Relaxed crystal structures

SrCr3(P2O7)2 (P21/c), relaxed in r2SCAN+U:
{"group": "P2_1/c", "cell": {"a": 7.428, "b": 8.142, "c": 9.683, "beta": 111.22}, "sites": [["Sr", "2a", 0, 0, 0], ["Cr", "2b", 0.5, 0, 0], ["Cr", "4e", 0.3068, 0.1213, 0.4766], ["P", "4e", 0.1097, 0.0287, 0.7035], ["P", "4e", 0.3999, 0.7219, 0.1943], ["O", "4e", 0.0931, 0.4912, 0.8014], ["O", "4e", 0.1215, 0.1493, 0.588], ["O", "4e", 0.1917, 0.6457, 0.1757], ["O", "4e", 0.2311, 0.0822, 0.8622], ["O", "4e", 0.345, 0.6175, 0.6085], ["O", "4e", 0.4948, 0.6014, 0.1225], ["O", "4e", 0.5037, 0.739, 0.3598]]}

CaCr3(P2O7)2 (P21/c), relaxed in r2SCAN+U:
{"group": "P2_1/c", "cell": {"a": 7.287, "b": 8.215, "c": 9.505, "beta": 110.36}, "sites": [["Ca", "2a", 0, 0, 0], ["Cr", "2b", 0.5, 0, 0], ["Cr", "4e", 0.3075, 0.1202, 0.475], ["P", "4e", 0.1035, 0.0283, 0.7086], ["P", "4e", 0.3908, 0.7238, 0.194], ["O", "4e", 0.1015, 0.4921, 0.7923], ["O", "4e", 0.1171, 0.1441, 0.5893], ["O", "4e", 0.1836, 0.6474, 0.1841], ["O", "4e", 0.2252, 0.084, 0.8688], ["O", "4e", 0.3317, 0.6187, 0.6042], ["O", "4e", 0.4846, 0.6019, 0.1201], ["O", "4e", 0.5025, 0.743, 0.3599]]}

Ca2La8Cr5Ti5O30 (P-1), relaxed in r2SCAN+U:
{"group": "P-1", "cell": {"a": 5.544, "b": 5.568, "c": 22.478, "alpha": 89.9, "beta": 97.37, "gamma": 119.9}, "sites": [["Ca", "2i", 0.0984, 0.5457, 0.6584], ["La", "2i", 0.1042, 0.0539, 0.1493], ["La", "2i", 0.2854, 0.143, 0.4471], ["La", "2i", 0.3017, 0.6529, 0.9502], ["La", "2i", 0.5028, 0.2552, 0.753], ["Cr", "1a", 0, 0, 0], ["Cr", "2i", 0.1995, 0.601, 0.8007], ["Cr", "2i", 0.4011, 0.7002, 0.0993], ["Ti", "1g", 0, 0.5, 0.5], ["Ti", "2i", 0.201, 0.0986, 0.3001], ["Ti", "2i", 0.4072, 0.205, 0.602], ["O", "2i", -0.0568, 0.2631, 0.7476], ["O", "2i", 0.0988, 0.1184, 0.6458], ["O", "2i", 0.0727, 0.8218, 0.7514], ["O", "2i", 0.1313, 0.7805, 0.0495], ["O", "2i", 0.1124, 0.4962, 0.1519], ["O", "2i", 0.2576, 0.3425, 0.0523], ["O", "2i", 0.1704, 0.8847, 0.5436], ["O", "2i", 0.2592, 0.6875, 0.4412], ["O", "2i", 0.2944, 0.4185, 0.5467], ["O", "2i", 0.3284, 0.3789, 0.8506], ["O", "2i", 0.3093, 0.0952, 0.9528], ["O", "2i", 0.4566, 0.9432, 0.8535], ["O", "2i", 0.3357, 0.4628, 0.3454], ["O", "2i", 0.4917, 0.3065, 0.2453], ["O", "2i", 0.4866, 0.029, 0.3497]]}

BaCr3(P2O7)2 (P21/c), relaxed in r2SCAN+U:
{"group": "P2_1/c", "cell": {"a": 7.558, "b": 8.214, "c": 9.868, "beta": 112.21}, "sites": [["Ba", "2a", 0, 0, 0], ["Cr", "2b", 0.5, 0, 0], ["Cr", "4e", 0.3069, 0.1218, 0.4793], ["P", "4e", 0.116, 0.0221, 0.6992], ["P", "4e", 0.4104, 0.7199, 0.1942], ["O", "4e", 0.0849, 0.4841, 0.8093], ["O", "4e", 0.1264, 0.1444, 0.5875], ["O", "4e", 0.2005, 0.6483, 0.1698], ["O", "4e", 0.2364, 0.0742, 0.8564], ["O", "4e", 0.361, 0.6191, 0.6127], ["O", "4e", 0.5029, 0.6009, 0.1231], ["O", "4e", 0.5105, 0.734, 0.3588]]}
